Relaxed surfaces of CaAlTiN3 (P21)

Miller indices refer to the conventional cell with roughly a = 5.9 Å, b = 5.2 Å, c = 5.9 Å, beta = 120.3°. A slab's termination, or an adsorbate's site, needn't be the most stable one. Unless it was free, the lattice is the bulk crystal's, which may come from another functional.

A (001) slab (6 Al, 6 Ca, 18 N and 6 Ti atoms), relaxed in r2SCAN:
36
Lattice="5.1811 0 0 0 5.9745 0 0 0 28.5968" pbc="T T F"
Ca 2.628 3.979 7.444
N 2.045 1.746 7.597
N 4.97 3.817 7.838
Al 0.31 2.09 7.916
N 4.656 0.868 8.967
Ti 2.715 0.999 9.164
Ti 0.126 5.018 9.254
N 2.043 5.116 9.466
N 2.49 2.145 10.677
Al 2.732 4.018 10.878
N 4.593 4.392 10.918
Ca 5.151 2.075 11.024
N 1.991 4.555 12.523
Al 0.142 4.897 12.564
Ca 2.577 0.853 12.748
N 5.088 0.735 13.039
N 4.603 3.752 13.907
Ti 2.701 3.933 14.175
Ti 0.111 2.01 14.422
N 2.013 2.19 14.69
N 2.497 5.207 15.557
Ca 5.168 5.089 15.849
Al 2.733 1.046 16.033
N 4.581 1.388 16.074
Ca 2.561 3.867 17.573
N 2.002 1.551 17.679
Al 0.141 1.924 17.719
N 5.081 3.797 17.92
N 4.634 0.826 19.131
Ti 2.716 0.925 19.343
Ti 0.125 4.943 19.432
N 2.065 5.075 19.63
Al 2.9 3.853 20.681
N 2.38 2.126 20.759
N 4.636 4.196 20.999
Ca 0.037 1.964 21.153

A (100) slab (4 Al, 4 Ca, 12 N and 4 Ti atoms), relaxed in r2SCAN:
24
Lattice="5.1811 0 0 0 5.8765 0 0 0 23.5959" pbc="T T F"
N 1.982 4.181 7.54
Ti 0.173 3.966 7.551
Ca 2.582 1.931 7.664
N 5.046 2.192 7.951
N 4.596 5.084 8.867
Al 2.734 4.841 9.143
Al 0.159 0.871 9.268
N 2.017 0.667 9.531
N 2.53 3.617 10.595
Ca 5.179 3.81 10.807
N 4.638 1.459 10.935
Ti 2.732 1.763 10.93
Ti 0.141 0.903 12.665
N 2.048 1.207 12.661
Ca 2.589 4.733 12.789
N 5.121 4.926 13.001
N 4.608 1.999 14.064
Al 2.75 1.795 14.328
Al 0.144 3.702 14.453
N 2.006 3.459 14.729
N 2.456 0.475 15.645
Ca 5.172 0.735 15.931
Ti 2.764 4.577 16.045
N 4.573 4.362 16.056

A (101) slab (8 Al, 8 Ca, 24 N and 8 Ti atoms), relaxed in r2SCAN:
48
Lattice="5.1811 0 0 0 10.2872 0 0 0 25.2445" pbc="T T F"
N 4.549 3.036 7.497
N 4.574 7.112 7.61
Ti 2.783 3.305 7.714
Ca 2.658 10.059 7.882
Al 2.916 6.777 8.071
N 5.047 10.192 8.294
N 2.496 5.011 8.4
Ca 0.067 5.115 8.514
Ti 0.099 1.681 8.699
Al 0.103 8.372 8.705
N 2.075 1.912 8.8
N 1.962 8.086 8.906
N 4.589 2.002 10.45
N 4.584 8.14 10.517
Al 2.749 1.656 10.605
Ti 2.696 8.399 10.677
Ca 2.601 4.983 10.849
N 5.092 5.04 11.084
N 2.493 10.181 11.24
Ca 5.167 10.243 11.488
Al 0.147 3.242 11.612
Ti 0.109 6.805 11.725
N 1.993 2.918 11.754
N 2.018 7.069 11.907
N 4.608 2.88 13.337
Ti 2.7 3.143 13.52
N 4.584 7.03 13.491
Al 2.738 6.707 13.632
Ca 2.577 9.993 13.756
N 5.084 10.055 14.004
N 2.502 4.909 14.16
Ca 0.01 4.965 14.396
Ti 0.106 1.549 14.567
Al 0.158 8.292 14.639
N 1.994 1.809 14.727
N 1.998 7.947 14.795
N 4.553 1.862 16.339
N 4.666 8.036 16.445
Al 2.693 1.577 16.539
Ti 2.69 8.268 16.545
Ca 2.657 4.833 16.731
N 5.086 4.938 16.844
N 2.456 10.044 16.95
Al 0.325 3.171 17.173
Ca 0.067 10.177 17.362
Ti 0.193 6.643 17.53
N 1.983 2.837 17.635
N 1.959 6.912 17.747

A (20-1) slab (8 Al, 8 Ca, 24 N and 8 Ti atoms), relaxed in r2SCAN:
48
Lattice="5.1811 0 0 0 10.1306 0 0 0 25.3786" pbc="T T F"
Ca 0.035 1.668 7.603
N 1.944 5.407 7.608
N 2.422 1.475 7.699
Ti 0.194 5.203 7.701
Al 0.256 8.405 8.19
N 2.023 8.442 8.161
N 4.599 6.819 8.343
Al 2.724 6.786 8.608
Ti 2.704 0.021 8.737
Ca 2.583 3.506 8.816
N 4.672 9.914 8.83
N 5.091 3.75 8.875
N 2.517 6.394 10.482
N 2.037 0.328 10.59
Ti 0.149 0.093 10.677
Al 0.147 3.343 10.749
Ca 5.172 6.626 10.674
N 1.983 3.344 11.129
N 4.588 1.726 11.303
Al 2.735 1.712 11.664
Ti 2.703 4.996 11.73
Ca 2.587 8.472 11.766
N 5.09 8.749 11.85
N 4.602 4.692 11.879
N 2.5 1.401 13.529
N 2.011 5.457 13.5
Ca 5.178 1.677 13.613
Ti 0.112 5.153 13.649
Al 0.145 8.438 13.714
N 1.997 8.423 14.076
N 4.573 6.805 14.25
Al 2.737 6.806 14.63
Ca 2.581 3.523 14.705
Ti 2.739 10.056 14.702
N 4.628 9.822 14.789
N 5.108 3.756 14.896
N 2.082 0.235 16.549
N 2.501 6.399 16.504
Ca 5.173 6.643 16.562
Ti 0.114 10.129 16.642
Al 0.133 3.364 16.77
N 2.008 3.33 17.035
Al 2.847 1.744 17.188
N 4.614 1.708 17.218
Ti 2.784 4.947 17.678
N 5.013 8.675 17.68
N 4.534 4.742 17.77
Ca 2.626 8.481 17.775
